Relaxed surfaces of CaSb2O4 (P42/mbc)

Miller indices refer to the conventional cell with roughly a = 9.0 Å, c = 6.2 Å. A slab's termination, or an adsorbate's site, needn't be the most stable one. Unless it was free, the lattice is the bulk crystal's, which may come from another functional.

A (201) slab (12 Ca, 48 O and 24 Sb atoms), relaxed in r2SCAN with the first 36 atoms held:
84
Lattice="9.1653 0 0 0 15.4825 0 0 0 27.0741" pbc="T T F"
Sb 1.606 4.03 11.203
Sb 2.977 11.771 11.203
O 7.486 2.053 11.26
O 6.262 9.794 11.26
O 2.903 5.291 12.121
O 1.679 13.033 12.121
Sb 6.188 3.314 12.177
Sb 7.56 11.056 12.177
Ca 0 1.059 12.614
Ca 4.583 8.8 12.614
O 1.329 2.909 12.73
O 3.253 10.65 12.73
O 5.585 6.756 12.762
O 8.163 14.497 12.762
Sb 7.478 6.592 12.984
Sb 6.27 14.333 12.984
O 7.486 4.567 13.107
O 6.262 12.308 13.107
O 1.679 0.064 13.967
O 2.903 7.806 13.967
Sb 2.896 5.78 14.09
Sb 1.687 13.522 14.09
O 7.836 1.723 14.345
O 1.002 5.617 14.312
O 5.912 9.464 14.345
O 3.581 13.358 14.312
Ca 0 3.573 14.46
Ca 4.583 11.314 14.46
Sb 2.977 1.317 14.897
Sb 1.606 9.058 14.897
O 7.486 7.081 14.954
O 6.262 14.822 14.954
O 1.679 2.579 15.814
O 2.903 10.32 15.814
Sb 7.56 0.602 15.871
Sb 6.188 8.343 15.871
Sb 4.082 7.372 7.657
Sb 0.501 15.113 7.657
O 2.066 0.673 8.268
O 2.516 8.415 8.268
O 6.072 2.058 8.591
O 3.86 5.71 8.603
O 7.676 9.799 8.591
O 0.723 13.451 8.603
Ca 4.586 3.594 8.863
Ca 9.162 11.335 8.863
O 8.296 0.204 9.017
O 5.452 7.945 9.017
Sb 7.832 2.149 9.242
Sb 5.916 9.89 9.242
Sb 2.88 0.75 10.068
Sb 1.702 8.491 10.068
O 2.897 2.798 10.229
O 1.685 10.54 10.229
O 5.822 4.354 10.606
O 7.926 12.095 10.606
Ca 4.634 6.288 10.718
Ca 9.114 14.029 10.718
O 1.25 0.386 10.928
O 3.332 8.127 10.928
O 7.915 4.246 16.147
O 5.833 11.987 16.147
Ca 0.052 6.084 16.356
Ca 4.531 13.826 16.356
O 3.343 0.277 16.468
O 1.239 8.019 16.468
O 6.268 1.833 16.845
O 7.48 9.574 16.845
Sb 6.285 3.881 17.006
Sb 7.463 11.623 17.006
Sb 1.333 2.483 17.833
Sb 3.25 10.224 17.833
O 0.869 4.427 18.057
O 3.713 12.169 18.057
Ca 4.58 1.037 18.211
Ca 0.003 8.779 18.211
O 3.094 2.573 18.483
O 8.442 6.662 18.472
O 1.489 10.315 18.483
O 5.306 14.404 18.472
O 7.099 3.958 18.806
O 6.649 11.699 18.806
Sb 8.665 5 19.417
Sb 5.083 12.742 19.417

A (110) slab (8 Ca, 32 O and 16 Sb atoms), relaxed in r2SCAN with the first 20 atoms held:
56
Lattice="6.2391 0 0 0 12.9617 0 0 0 29.7125" pbc="T T F"
O 0 8.073 11.847
O 3.12 11.37 11.847
Sb 3.12 6.538 12.528
Sb 0 12.904 12.528
O 0 3.009 13.264
O 3.12 3.472 13.264
O 1.56 9.721 13.991
O 4.679 9.721 13.991
Sb 3.12 2.328 14.799
Sb 0 4.152 14.799
Sb 0 8.809 14.914
Sb 3.12 10.633 14.914
O 1.56 3.24 15.722
O 4.679 3.24 15.722
O 3.12 9.49 16.448
O 0 9.953 16.448
Sb 0 0.058 17.185
Sb 3.12 6.423 17.185
O 3.12 1.592 17.865
O 0 4.889 17.865
O 1.56 3.24 7.531
O 4.679 3.24 7.531
Sb 0 2.402 8.406
Sb 3.12 4.078 8.406
O 3.12 2.952 10
O 0 3.529 10
Sb 0 6.501 10.702
Sb 3.12 12.942 10.702
O 3.12 8.111 11.414
O 0 11.331 11.414
O 1.564 0.855 11.64
O 4.675 0.855 11.64
Ca 1.56 3.24 11.585
Ca 4.679 3.24 11.585
O 1.555 5.626 11.64
O 4.684 5.626 11.64
Ca 1.56 9.721 11.719
Ca 4.679 9.721 11.719
Ca 1.56 3.24 17.994
Ca 4.679 3.24 17.994
O 1.555 7.336 18.072
O 4.684 7.336 18.072
Ca 1.56 9.721 18.128
Ca 4.679 9.721 18.128
O 1.564 12.107 18.072
O 4.675 12.107 18.072
O 0 1.631 18.298
O 3.12 4.85 18.298
Sb 3.12 0.02 19.01
Sb 0 6.461 19.01
O 0 9.433 19.713
O 3.12 10.01 19.713
Sb 3.12 8.883 21.307
Sb 0 10.559 21.307
O 1.56 9.721 22.181
O 4.679 9.721 22.181

A (100) slab (8 Ca, 32 O and 16 Sb atoms), relaxed in r2SCAN:
56
Lattice="6.2391 0 0 0 9.1653 0 0 0 34.5745" pbc="T T F"
Sb 0 6.066 7.144
O 1.539 7.288 7.333
O 4.7 7.288 7.333
Sb 3.12 7.524 8.486
O 0 5.369 8.958
O 3.12 5.755 9.25
Ca 1.552 4.7 10.361
Ca 4.687 4.7 10.361
O 0 3.385 11.41
O 3.12 3.438 11.412
Sb 3.12 1.61 11.953
O 1.534 6.317 12.105
O 4.705 6.317 12.105
Sb 0 7.64 12.116
O 1.57 1.738 13.266
O 4.669 1.738 13.266
Sb 0 3.038 13.272
Sb 3.12 6.336 13.375
O 3.12 8.216 13.686
O 0 7.934 13.999
Ca 1.561 0.1 14.994
Ca 4.678 0.1 14.994
O 0 1.402 16.015
O 3.12 1.099 16.318
Sb 3.12 2.99 16.608
Sb 0 6.277 16.67
O 1.561 7.574 16.669
O 4.678 7.574 16.669
Sb 0 1.694 17.904
O 1.561 2.991 17.906
O 4.678 2.991 17.906
Sb 3.12 7.573 17.966
O 3.12 5.681 18.256
O 0 5.985 18.56
Ca 1.561 4.683 19.581
Ca 4.678 4.683 19.581
O 0 3.351 20.575
O 3.12 3.634 20.889
Sb 3.12 1.753 21.199
O 1.57 6.321 21.308
O 4.669 6.321 21.308
Sb 0 7.621 21.302
O 1.534 1.735 22.47
O 4.705 1.735 22.47
Sb 0 3.058 22.458
Sb 3.12 6.193 22.621
O 0 7.968 23.164
O 3.12 8.021 23.163
Ca 1.552 0.117 24.213
Ca 4.687 0.117 24.213
O 3.12 1.172 25.324
O 0 0.787 25.616
Sb 3.12 2.941 26.089
O 1.539 2.706 27.241
O 4.7 2.706 27.241
Sb 0 1.483 27.43

A (210) slab (12 Ca, 48 O and 24 Sb atoms), relaxed in r2SCAN with the first 48 atoms held:
84
Lattice="6.2391 0 0 0 20.4942 0 0 0 31.034" pbc="T T F"
O 1.56 2.253 12.156
O 4.679 2.253 12.156
Sb 0 12.438 12.196
O 3.12 4.658 12.714
Sb 3.12 14.168 12.773
O 0 19.753 12.896
O 3.12 20.193 13.042
O 0 4.511 13.153
Sb 3.12 2.84 13.313
Ca 1.56 6.148 13.455
Ca 4.679 6.148 13.455
Sb 3.12 9.456 13.596
O 0 7.785 13.756
O 3.12 12.598 13.867
O 0 13.037 14.013
Sb 3.12 18.622 14.136
O 3.12 7.639 14.195
Sb 0 20.353 14.713
O 1.56 10.043 14.753
O 4.679 10.043 14.753
Sb 0 8.879 15.326
O 1.56 19.196 15.3
O 4.679 19.196 15.3
Ca 1.56 12.297 15.504
Ca 4.679 12.297 15.504
O 1.56 5.397 15.708
O 4.679 5.397 15.708
Sb 0 15.714 15.682
Sb 0 4.24 16.295
O 1.56 14.55 16.255
O 4.679 14.55 16.255
O 3.12 16.954 16.813
Sb 3.12 5.971 16.872
O 0 11.556 16.995
O 3.12 11.995 17.141
O 0 16.808 17.252
Sb 3.12 15.137 17.412
Ca 1.56 18.445 17.553
Ca 4.679 18.445 17.553
Sb 3.12 1.258 17.695
O 0 20.082 17.855
O 3.12 4.4 17.966
O 0 4.84 18.112
Sb 3.12 10.425 18.235
O 3.12 19.935 18.294
Sb 0 12.155 18.812
O 1.56 1.846 18.852
O 4.679 1.846 18.852
O 1.546 1.397 7.623
O 4.694 1.397 7.623
Sb 0 0.215 7.946
Sb 3.12 1.922 8.688
O 0 0.38 9.89
O 3.12 0.4 9.892
Ca 1.556 0.042 11.399
Ca 4.683 0.042 11.399
Sb 0 3.392 11.578
O 1.558 13.576 11.686
O 4.681 13.576 11.686
O 1.545 10.972 19.396
O 4.694 10.972 19.396
Sb 0 0.733 19.464
Ca 1.562 4.09 19.645
Ca 4.677 4.09 19.645
Sb 0 7.489 19.83
O 1.574 6.345 20.405
O 4.665 6.345 20.405
O 0 3.16 20.973
O 3.12 3.694 21.204
O 0 8.647 21.335
O 3.12 8.664 21.351
Sb 3.12 6.772 21.656
Ca 1.558 10.27 21.658
Ca 4.681 10.27 21.658
Sb 3.12 13.604 21.764
Sb 3.12 2.025 22.211
O 3.12 11.731 22.202
O 0 11.623 22.438
O 1.534 14.109 22.826
O 4.705 14.109 22.826
Sb 0 3.557 22.892
O 1.554 2.434 23.347
O 4.685 2.434 23.347
Sb 0 13.155 23.629
